Relaxed structures from a DFT study of Pd on Ti's site at the coherent twin boundary through the cations on (111) in TiN (Fm-3m)

They can include metastable forms and reference structures, such as a clean host or a free molecule. Learned potentials proposed many of the starting structures, and made any amorphous part.

A guest at one site (N126PdTi125, net moment 0.4 μB), relaxed in r2SCAN:
252
Lattice="8.9782 0 0 -4.4891 7.7754 0 0 0 34.3876" pbc="T T T"
Ti 1.498 0.864 1.138
Ti 4.49 0.866 1.146
Ti 7.481 0.865 1.144
Ti -0.001 3.457 1.144
Ti 2.993 3.455 1.145
Ti 5.987 3.456 1.135
Ti -1.497 6.047 1.146
Ti 1.496 6.048 1.123
Ti 4.491 6.049 1.145
N 0 1.729 2.361
N 2.992 1.728 2.361
N 5.984 1.731 2.357
N -1.499 4.32 2.357
N 1.497 4.316 2.353
N 4.49 4.32 2.357
N -2.993 6.912 2.361
N -0.003 6.914 2.357
N 2.996 6.914 2.353
Ti 0.009 0.005 3.583
Ti 2.981 0.008 3.583
Ti 1.497 2.583 3.583
Ti 4.494 2.595 3.576
Ti 7.473 2.598 3.575
Ti 0.007 5.183 3.564
Ti 2.986 5.188 3.562
Ti 5.985 5.179 3.576
Ti 1.501 7.77 3.564
N 1.498 0.864 4.823
N 4.489 0.866 4.806
N 7.48 0.872 4.81
N -0.007 3.455 4.81
N 2.995 3.457 4.802
N 5.983 3.458 4.813
N -1.498 6.047 4.806
N 1.502 6.045 4.77
N 4.49 6.046 4.802
Ti 0.007 1.725 6.028
Ti 5.98 1.741 6.032
Ti -1.51 4.319 6.032
Ti 4.489 4.32 6.021
Ti 1.488 4.357 6.005
Ti 0.017 6.903 6.009
Ti 2.957 6.901 6.005
Ti 2.979 1.724 6.06
Ti -2.995 6.927 6.06
N -1.496 2.593 7.227
N 4.476 2.586 7.232
N 1.543 2.698 7.162
N -2.994 5.198 7.232
N -0.001 5.189 7.221
N 2.988 5.187 7.221
N -1.416 7.73 7.177
N 4.421 7.683 7.162
N 1.492 7.774 7.221
Ti 4.48 0.829 8.524
Ti 7.425 0.84 8.524
Pd 1.08 1.105 8.524
Ti -0.007 3.518 8.524
Ti 2.997 3.499 8.524
Ti 5.975 3.463 8.524
Ti 4.454 6.023 8.524
Ti -1.47 6.074 8.524
Ti 1.488 6.053 8.524
N -1.496 2.593 9.82
N 4.476 2.586 9.815
N -2.994 5.198 9.815
N -0.001 5.189 9.826
N 2.988 5.187 9.827
N 1.492 7.774 9.826
N 1.543 2.698 9.886
N -1.416 7.73 9.87
N 4.421 7.683 9.886
Ti 0.007 1.725 11.019
Ti 2.979 1.724 10.988
Ti 5.98 1.741 11.016
Ti -1.51 4.319 11.016
Ti 4.489 4.32 11.026
Ti 1.488 4.357 11.042
Ti -2.995 6.927 10.988
Ti 0.017 6.903 11.038
Ti 2.957 6.901 11.042
N 1.498 0.864 12.225
N 4.489 0.866 12.241
N 7.48 0.872 12.237
N -0.007 3.455 12.237
N 2.995 3.457 12.245
N 5.983 3.458 12.234
N -1.498 6.047 12.241
N 4.49 6.046 12.245
N 1.502 6.045 12.277
Ti 0.009 0.005 13.465
Ti 2.981 0.008 13.465
Ti 1.497 2.583 13.465
Ti 4.494 2.595 13.471
Ti 7.473 2.598 13.472
Ti 0.007 5.183 13.483
Ti 2.986 5.188 13.485
Ti 5.985 5.179 13.471
Ti 1.501 7.77 13.483
N 0 1.729 14.686
N 2.992 1.728 14.686
N 5.984 1.731 14.691
N -1.499 4.32 14.691
N 1.497 4.316 14.694
N 4.49 4.32 14.69
N -2.993 6.912 14.686
N -0.003 6.914 14.691
N 2.996 6.914 14.694
Ti 1.498 0.864 15.909
Ti 4.49 0.866 15.902
Ti 7.481 0.865 15.903
Ti -0.001 3.457 15.903
Ti 2.993 3.455 15.903
Ti 5.987 3.456 15.913
Ti -1.497 6.047 15.902
Ti 1.496 6.048 15.924
Ti 4.491 6.049 15.903
N 0 0.001 17.128
N 2.993 0 17.128
N 5.986 0.003 17.13
N -1.495 2.592 17.129
N 1.496 2.592 17.128
N 4.488 2.592 17.129
N -2.993 5.185 17.129
N -0.002 5.183 17.13
N 2.995 5.183 17.13
Ti -0.001 1.729 18.352
Ti 2.993 1.729 18.352
Ti 5.985 1.726 18.351
Ti -1.494 4.322 18.351
Ti 1.497 4.319 18.353
Ti 4.487 4.321 18.35
Ti -2.993 6.911 18.352
Ti -0.001 6.913 18.35
Ti 2.994 6.913 18.353
N 1.496 0.865 19.566
N 4.489 0.864 19.569
N 7.482 0.865 19.568
N 0 3.456 19.568
N 2.993 3.456 19.569
N 5.985 3.456 19.566
N -1.496 6.049 19.569
N 1.496 6.048 19.566
N 4.489 6.048 19.569
Ti 0 0.002 20.781
Ti 2.992 0.001 20.78
Ti 5.986 0.001 20.782
Ti -1.496 2.592 20.782
Ti 1.496 2.592 20.781
Ti 4.489 2.593 20.781
Ti -2.993 5.184 20.781
Ti 0 5.184 20.782
Ti 2.993 5.184 20.782
N 0 1.728 22.018
N 2.993 1.728 22.017
N 5.985 1.728 22.018
N -1.496 4.321 22.018
N 1.496 4.32 22.017
N 4.489 4.32 22.018
N -2.993 6.912 22.017
N 0 6.912 22.018
N 2.993 6.912 22.017
Ti 1.496 0.865 23.236
Ti 4.489 0.865 23.237
Ti 7.482 0.865 23.236
Ti 0 3.456 23.236
Ti 2.993 3.457 23.237
Ti 5.986 3.456 23.235
Ti -1.496 6.048 23.237
Ti 1.496 6.048 23.237
Ti 4.489 6.048 23.237
N 0 0 24.424
N 2.993 0.001 24.424
N 5.986 0.001 24.424
N -1.497 2.593 24.424
N 1.496 2.593 24.424
N 4.489 2.593 24.424
N -2.993 5.184 24.424
N 0 5.184 24.424
N 2.993 5.184 24.424
Ti 0 1.729 25.717
Ti 2.993 1.729 25.717
Ti 5.985 1.729 25.717
Ti -1.497 4.32 25.717
Ti 1.496 4.32 25.717
Ti 4.489 4.32 25.717
Ti -2.993 6.912 25.717
Ti 0 6.912 25.717
Ti 2.993 6.912 25.717
N 0 0 27.01
N 2.993 0.001 27.011
N 5.986 0.001 27.01
N -1.497 2.593 27.011
N 1.496 2.593 27.01
N 4.489 2.593 27.011
N -2.993 5.184 27.011
N 0 5.184 27.01
N 2.993 5.184 27.011
Ti 1.496 0.865 28.199
Ti 4.489 0.865 28.198
Ti 7.482 0.865 28.199
Ti 0 3.456 28.199
Ti 2.993 3.457 28.198
Ti 5.986 3.456 28.2
Ti -1.496 6.048 28.198
Ti 1.496 6.048 28.198
Ti 4.489 6.048 28.198
N 0 1.728 29.417
N 2.993 1.728 29.417
N 5.985 1.728 29.417
N -1.496 4.321 29.417
N 1.496 4.32 29.417
N 4.489 4.32 29.417
N -2.993 6.912 29.417
N 0 6.912 29.417
N 2.993 6.912 29.417
Ti 0 0.002 30.654
Ti 2.992 0.001 30.654
Ti 5.986 0.001 30.653
Ti -1.496 2.592 30.653
Ti 1.496 2.592 30.654
Ti 4.489 2.593 30.654
Ti -2.993 5.184 30.654
Ti 0 5.184 30.653
Ti 2.993 5.184 30.653
N 1.496 0.865 31.868
N 4.489 0.864 31.866
N 7.482 0.865 31.867
N 0 3.456 31.867
N 2.993 3.456 31.866
N 5.985 3.456 31.869
N -1.496 6.049 31.866
N 1.496 6.048 31.869
N 4.489 6.048 31.866
Ti -0.001 1.729 33.083
Ti 2.993 1.729 33.083
Ti 5.985 1.726 33.084
Ti -1.494 4.322 33.084
Ti 1.497 4.319 33.082
Ti 4.487 4.321 33.084
Ti -2.993 6.911 33.083
Ti -0.001 6.913 33.085
Ti 2.994 6.913 33.082
N 0 0.001 34.307
N 2.993 0 34.307
N 5.986 0.003 34.305
N -1.495 2.592 34.305
N 1.496 2.592 34.307
N 4.488 2.592 34.306
N -2.993 5.185 34.306
N -0.002 5.183 34.305
N 2.995 5.183 34.305

A guest at one site (N126PdTi125), relaxed in r2SCAN:
252
Lattice="8.9782 0 0 -4.4891 7.7754 0 0 0 34.3876" pbc="T T T"
Ti 1.496 0.867 1.148
Ti 7.472 0.859 1.128
Ti -0.012 3.463 1.136
Ti 5.988 3.461 1.149
Ti -1.499 6.039 1.136
Ti 4.477 6.047 1.128
Ti 1.501 6.054 1.138
Ti 4.476 0.874 1.152
Ti 2.992 3.445 1.152
N 2.987 6.912 2.325
N -0.004 1.74 2.356
N 2.989 1.729 2.386
N 5.978 1.738 2.362
N -1.498 4.322 2.375
N 1.486 4.311 2.363
N 4.491 4.314 2.362
N -2.987 6.908 2.357
N -0.016 6.912 2.363
Ti 2.985 5.216 3.528
Ti 4.436 7.748 3.511
Ti 1.517 7.759 3.528
Ti 2.995 0.006 3.598
Ti 1.499 2.597 3.598
Ti 4.482 2.592 3.621
Ti 7.478 2.583 3.589
Ti -0.001 5.187 3.6
Ti 5.973 5.19 3.589
N 1.311 0.761 4.691
N 4.644 0.811 4.752
N 7.477 0.865 4.817
N 0.011 3.453 4.835
N 5.984 3.459 4.834
N 3.021 3.622 4.752
N 4.485 6.049 4.817
N -1.497 6.064 4.835
N 1.498 6.052 4.816
Pd 2.77 1.603 5.777
Ti 2.994 6.916 6.006
Ti 0.036 1.743 6.066
Ti 5.939 1.742 6.073
Ti -1.494 4.325 6.054
Ti 1.518 4.285 6.082
Ti 4.475 4.278 6.073
Ti -2.965 6.94 6.067
Ti -0.023 6.953 6.082
N 0.016 0.013 7.238
N 5.986 0.009 7.244
N 7.486 2.583 7.235
N -3.002 5.197 7.235
N 0.015 5.196 7.236
N 2.997 5.185 7.244
N 4.566 2.64 7.294
N 1.413 2.675 7.337
N -1.469 7.667 7.337
Ti 1.517 0.88 8.537
Ti 4.478 0.88 8.527
Ti 7.486 0.855 8.528
Ti 2.998 3.444 8.527
Ti 1.516 6.063 8.535
Ti 4.48 6.062 8.529
Ti -0.028 3.481 8.578
Ti 6.015 3.477 8.568
Ti -1.491 6.016 8.578
N 0.008 0.008 9.834
N 5.985 0.008 9.834
N -1.496 2.591 9.84
N 4.498 2.601 9.84
N -2.996 5.19 9.841
N 0.008 5.192 9.842
N 2.996 5.185 9.834
N 1.494 2.602 9.852
N -1.492 7.774 9.852
Ti 0.001 1.73 11.007
Ti 2.996 1.733 11.032
Ti 5.989 1.731 11.005
Ti 1.499 4.326 11.007
Ti 4.49 4.327 11.005
Ti -2.993 6.917 11.007
Ti 0.004 6.916 11.007
Ti 2.997 6.918 11.032
Ti -1.492 4.326 11.052
N 1.497 0.868 12.244
N 4.493 0.869 12.243
N 7.484 0.87 12.242
N 0.004 3.459 12.245
N 2.996 3.463 12.243
N 5.985 3.459 12.243
N -1.495 6.055 12.245
N 1.498 6.053 12.242
N 4.492 6.052 12.242
Ti 0.006 0.007 13.482
Ti 2.995 -0.001 13.481
Ti 5.984 0.008 13.481
Ti -1.495 2.59 13.485
Ti 1.494 2.6 13.481
Ti 4.496 2.6 13.482
Ti -2.997 5.192 13.485
Ti 0.008 5.192 13.487
Ti 2.995 5.184 13.481
N 0.002 1.732 14.694
N 2.994 1.732 14.689
N 5.987 1.732 14.694
N -1.495 4.324 14.689
N 1.499 4.324 14.694
N 4.49 4.324 14.694
N -2.991 6.917 14.694
N 0.002 6.917 14.694
N 2.994 6.916 14.689
Ti 1.497 0.868 15.905
Ti 4.492 0.868 15.905
Ti 7.483 0.87 15.907
Ti 0.002 3.46 15.907
Ti 2.994 3.462 15.905
Ti 5.986 3.46 15.907
Ti -1.495 6.053 15.907
Ti 1.497 6.052 15.906
Ti 4.492 6.051 15.907
N 0.001 0.004 17.132
N 2.994 0.005 17.131
N 5.987 0.004 17.132
N -1.495 2.597 17.131
N 1.498 2.596 17.131
N 4.49 2.596 17.131
N -2.991 5.187 17.131
N 0 5.188 17.131
N 2.994 5.189 17.132
Ti 0.001 1.731 18.356
Ti 2.993 1.732 18.356
Ti 5.986 1.732 18.357
Ti -1.496 4.324 18.356
Ti 1.498 4.324 18.357
Ti 4.49 4.324 18.357
Ti -2.992 6.916 18.356
Ti 0.001 6.916 18.357
Ti 2.994 6.916 18.356
N 1.497 0.868 19.57
N 4.489 0.868 19.57
N 7.482 0.868 19.57
N 0 3.46 19.569
N 2.993 3.46 19.57
N 5.986 3.46 19.57
N -1.496 6.051 19.569
N 1.497 6.052 19.57
N 4.489 6.052 19.57
Ti 0 0.004 20.782
Ti 2.993 0.004 20.781
Ti 5.986 0.003 20.782
Ti -1.496 2.596 20.782
Ti 1.497 2.595 20.781
Ti 4.488 2.595 20.781
Ti -2.992 5.187 20.782
Ti 0 5.187 20.782
Ti 2.993 5.188 20.782
N 0 1.731 22.02
N 2.993 1.731 22.02
N 5.985 1.731 22.02
N -1.497 4.323 22.02
N 1.496 4.323 22.02
N 4.489 4.323 22.02
N -2.993 6.915 22.02
N 0 6.915 22.02
N 2.993 6.915 22.02
Ti 1.496 0.868 23.239
Ti 4.488 0.867 23.239
Ti 7.481 0.867 23.239
Ti -0.001 3.459 23.239
Ti 2.992 3.459 23.239
Ti 5.985 3.459 23.239
Ti -1.497 6.051 23.239
Ti 1.496 6.051 23.239
Ti 4.488 6.051 23.239
N -0.001 0.003 24.426
N 2.992 0.003 24.425
N 5.985 0.003 24.426
N -1.497 2.595 24.426
N 1.495 2.595 24.425
N 4.489 2.595 24.426
N -2.993 5.187 24.426
N -0.001 5.187 24.426
N 2.992 5.187 24.426
Ti -0.001 1.731 25.718
Ti 2.991 1.731 25.718
Ti 5.984 1.731 25.718
Ti -1.498 4.322 25.72
Ti 1.495 4.321 25.719
Ti 4.488 4.322 25.718
Ti -2.994 6.915 25.718
Ti -0.002 6.915 25.719
Ti 2.991 6.914 25.72
N -0.002 0.003 27.013
N 2.991 0.003 27.011
N 5.983 0.003 27.012
N -1.498 2.594 27.012
N 1.495 2.594 27.011
N 4.487 2.594 27.012
N -2.995 5.186 27.012
N -0.002 5.186 27.012
N 2.991 5.186 27.012
Ti 1.495 0.867 28.201
Ti 4.487 0.866 28.202
Ti 7.479 0.867 28.197
Ti 0 3.457 28.199
Ti 2.99 3.458 28.202
Ti 5.981 3.457 28.199
Ti 1.494 6.05 28.197
Ti 4.487 6.049 28.197
Ti -1.498 6.052 28.199
N -0.004 1.731 29.417
N 2.99 1.73 29.417
N 5.984 1.731 29.418
N -1.5 4.321 29.418
N 1.493 4.322 29.417
N 4.487 4.322 29.417
N -2.995 6.912 29.417
N -0.003 6.913 29.417
N 2.99 6.914 29.419
Ti 0 0.004 30.654
Ti 2.989 0.004 30.655
Ti 5.978 0.003 30.654
Ti 1.495 2.592 30.655
Ti 4.485 2.593 30.653
Ti 7.479 2.59 30.659
Ti 0 5.187 30.658
Ti 2.989 5.181 30.654
Ti 5.979 5.188 30.659
N 1.492 0.865 31.869
N 4.487 0.865 31.87
N 7.478 0.867 31.868
N -0.002 3.458 31.867
N 2.99 3.459 31.87
N 5.981 3.457 31.866
N 1.493 6.049 31.869
N 4.487 6.048 31.868
N -1.499 6.05 31.867
Ti -0.002 1.734 33.085
Ti 2.988 1.729 33.083
Ti 5.982 1.735 33.088
Ti -1.502 4.32 33.077
Ti 1.488 4.321 33.088
Ti 4.49 4.319 33.088
Ti -2.992 6.912 33.085
Ti -0.006 6.909 33.088
Ti 2.992 6.915 33.062
N -0.001 0.003 34.297
N 2.99 0.002 34.312
N 5.977 0.002 34.297
N 1.494 2.594 34.312
N 4.486 2.593 34.312
N 7.478 2.596 34.305
N -0.006 5.184 34.304
N 2.987 5.18 34.297
N 5.984 5.183 34.305

A guest at one site (N126PdTi125), relaxed in r2SCAN:
252
Lattice="8.9782 0 0 -4.4891 7.7754 0 0 0 34.3876" pbc="T T T"
Ti 0.005 3.494 1.09
Ti -1.457 6.027 1.09
Ti 1.467 6.027 1.089
Ti 1.483 0.852 1.166
Ti 4.494 0.869 1.152
Ti 7.505 0.852 1.166
Ti 3.003 3.451 1.152
Ti 5.985 3.451 1.151
Ti 4.494 6.067 1.166
N 0.005 1.81 2.268
N -2.916 6.869 2.268
N 2.926 6.869 2.268
N 2.997 1.726 2.365
N 5.991 1.726 2.365
N -1.497 4.315 2.366
N 1.507 4.315 2.366
N 4.494 4.319 2.365
N 0.005 6.917 2.366
Ti -1.466 2.554 3.563
Ti 1.476 2.553 3.563
Ti 4.494 2.591 3.61
Ti -3.007 5.223 3.563
Ti 0.005 5.182 3.583
Ti 3.017 5.223 3.563
Ti -1.536 7.771 3.563
Ti 1.546 7.771 3.563
Pd 0.005 0 4.02
N 4.494 0.862 4.827
N 0.005 3.445 4.814
N 2.997 3.455 4.827
N 5.991 3.455 4.827
N -1.5 6.051 4.814
N 1.51 6.051 4.814
N 1.672 0.961 4.892
N 7.317 0.961 4.892
N 4.494 5.85 4.892
Ti -1.491 4.319 6.025
Ti 1.501 4.319 6.025
Ti 0.005 6.91 6.025
Ti 0.005 1.748 6.051
Ti 3.013 1.735 6.129
Ti 5.976 1.735 6.129
Ti 4.494 4.301 6.129
Ti -2.969 6.9 6.051
Ti 2.979 6.9 6.051
N -1.481 2.593 7.245
N 1.492 2.593 7.245
N -2.98 5.19 7.245
N 0.005 5.182 7.229
N 2.991 5.19 7.245
N -4.484 7.774 7.228
N -1.494 7.764 7.245
N 1.504 7.764 7.245
N 4.494 2.591 7.275
Ti 4.494 0.85 8.546
Ti 1.496 0.86 8.539
Ti 7.492 0.86 8.539
Ti 0.005 3.461 8.536
Ti 2.987 3.461 8.546
Ti 6.002 3.461 8.546
Ti -1.486 6.043 8.536
Ti 1.496 6.043 8.536
Ti 4.494 6.052 8.539
N 2.995 0 9.833
N 5.993 0 9.833
N -1.491 2.588 9.833
N 1.501 2.588 9.833
N 4.494 2.591 9.84
N -2.99 5.184 9.833
N 0.005 5.183 9.828
N 3 5.184 9.833
N -4.484 7.774 9.827
Ti 0.005 1.728 11.021
Ti 2.997 1.726 11.026
Ti 5.991 1.727 11.026
Ti -1.49 4.32 11.025
Ti 1.5 4.32 11.025
Ti 4.494 4.319 11.026
Ti -2.987 6.91 11.021
Ti 0.005 6.908 11.025
Ti 2.997 6.91 11.021
N 1.501 0.863 12.239
N 4.494 0.862 12.238
N 7.487 0.863 12.239
N 0.005 3.454 12.239
N 2.997 3.455 12.238
N 5.991 3.455 12.238
N -1.492 6.047 12.239
N 1.502 6.047 12.239
N 4.494 6.047 12.239
Ti -1.491 2.591 13.476
Ti 1.501 2.591 13.476
Ti 4.494 2.591 13.475
Ti -2.987 5.182 13.476
Ti 0.005 5.182 13.475
Ti 2.997 5.183 13.476
Ti -4.484 7.774 13.476
Ti -1.491 7.774 13.476
Ti 1.501 7.774 13.476
N 0.005 1.727 14.689
N 2.998 1.727 14.689
N 5.991 1.727 14.689
N -1.491 4.319 14.689
N 1.501 4.319 14.689
N 4.494 4.319 14.689
N -2.988 6.91 14.689
N 0.005 6.91 14.689
N 2.998 6.91 14.689
Ti 1.501 0.863 15.904
Ti 4.494 0.863 15.904
Ti 7.487 0.863 15.904
Ti 0.005 3.455 15.904
Ti 2.998 3.454 15.904
Ti 5.99 3.454 15.904
Ti -1.491 6.046 15.904
Ti 1.501 6.046 15.904
Ti 4.494 6.047 15.904
N -1.491 2.591 17.127
N 1.502 2.591 17.127
N 4.494 2.591 17.127
N -2.988 5.182 17.127
N 0.005 5.183 17.126
N 2.998 5.182 17.127
N -4.484 7.774 17.127
N -1.491 7.774 17.127
N 1.501 7.774 17.127
Ti 0.005 1.727 18.35
Ti 2.998 1.727 18.35
Ti 5.99 1.727 18.35
Ti 4.494 4.318 18.35
Ti -2.988 6.91 18.35
Ti 2.998 6.91 18.35
Ti -1.491 4.319 18.35
Ti 1.501 4.319 18.35
Ti 0.005 6.91 18.35
N 1.501 0.863 19.565
N 4.494 0.863 19.565
N 7.487 0.863 19.565
N 0.005 3.455 19.565
N 2.998 3.455 19.565
N 5.99 3.455 19.565
N -1.491 6.047 19.565
N 1.502 6.047 19.565
N 4.494 6.047 19.565
Ti -1.491 2.591 20.777
Ti 1.501 2.591 20.777
Ti 4.494 2.591 20.778
Ti -2.988 5.182 20.777
Ti 0.005 5.183 20.777
Ti 2.998 5.182 20.777
Ti -4.484 7.774 20.778
Ti -1.491 7.774 20.777
Ti 1.501 7.774 20.777
N 0.005 1.727 22.014
N 2.998 1.727 22.014
N 5.991 1.727 22.014
N -1.491 4.319 22.014
N 1.501 4.319 22.014
N 4.494 4.319 22.014
N -2.987 6.91 22.014
N 0.005 6.91 22.014
N 2.998 6.91 22.014
Ti 1.501 0.863 23.233
Ti 4.494 0.863 23.233
Ti 7.487 0.863 23.233
Ti 0.005 3.455 23.233
Ti 2.998 3.454 23.233
Ti 5.99 3.454 23.234
Ti -1.491 6.046 23.233
Ti 1.501 6.046 23.233
Ti 4.494 6.046 23.233
N -1.491 2.59 24.419
N 1.501 2.59 24.419
N 4.494 2.591 24.421
N -2.988 5.183 24.419
N 0.005 5.182 24.419
N 2.998 5.183 24.419
N -4.484 7.774 24.419
N -1.492 7.774 24.419
N 1.502 7.774 24.419
Ti 0.005 1.726 25.711
Ti 2.998 1.727 25.711
Ti 5.991 1.727 25.711
Ti -1.492 4.318 25.712
Ti 1.502 4.318 25.712
Ti 4.494 4.319 25.711
Ti -2.988 6.911 25.711
Ti 0.005 6.911 25.712
Ti 2.998 6.911 25.711
N 2.998 -0.001 27.004
N 5.99 -0.001 27.004
N -1.492 2.591 27.004
N 1.502 2.591 27.004
N 4.494 2.591 27.007
N -2.988 5.182 27.004
N 0.005 5.182 27.006
N 2.998 5.182 27.004
N -4.484 7.774 27.004
Ti 1.503 0.863 28.192
Ti 4.494 0.863 28.2
Ti 7.486 0.863 28.192
Ti 0.005 3.454 28.188
Ti 2.998 3.454 28.2
Ti 5.99 3.454 28.2
Ti -1.492 6.047 28.188
Ti 1.502 6.046 28.188
Ti 4.494 6.045 28.192
N 0.005 1.728 29.41
N 2.997 1.726 29.409
N 5.992 1.726 29.409
N -1.492 4.318 29.41
N 1.502 4.318 29.41
N 4.494 4.32 29.409
N -2.987 6.91 29.41
N 0.005 6.911 29.41
N 2.997 6.91 29.41
Ti 2.996 0.005 30.648
Ti 5.992 0.006 30.648
Ti 1.506 2.586 30.648
Ti 4.494 2.591 30.639
Ti 7.482 2.586 30.648
Ti 0.005 5.182 30.638
Ti 3.004 5.18 30.648
Ti 5.984 5.18 30.648
Ti -4.484 7.774 30.655
N 1.502 0.863 31.863
N 4.494 0.863 31.861
N 7.486 0.863 31.863
N 0.005 3.451 31.855
N 2.998 3.454 31.861
N 5.99 3.454 31.861
N -1.494 6.048 31.855
N 1.505 6.048 31.855
N 4.494 6.045 31.863
Ti 0.005 1.725 33.068
Ti 2.999 1.727 33.081
Ti 5.99 1.727 33.081
Ti -1.485 4.322 33.074
Ti 1.495 4.322 33.075
Ti 4.494 4.317 33.081
Ti -2.989 6.911 33.068
Ti 0.005 6.903 33.075
Ti 2.999 6.911 33.068
N 2.998 0.002 34.299
N 5.99 0.002 34.299
N -1.494 2.589 34.299
N 1.504 2.589 34.299
N 4.494 2.591 34.306
N -2.99 5.181 34.299
N 0.005 5.182 34.255
N 3 5.181 34.299
N -4.484 7.774 34.297
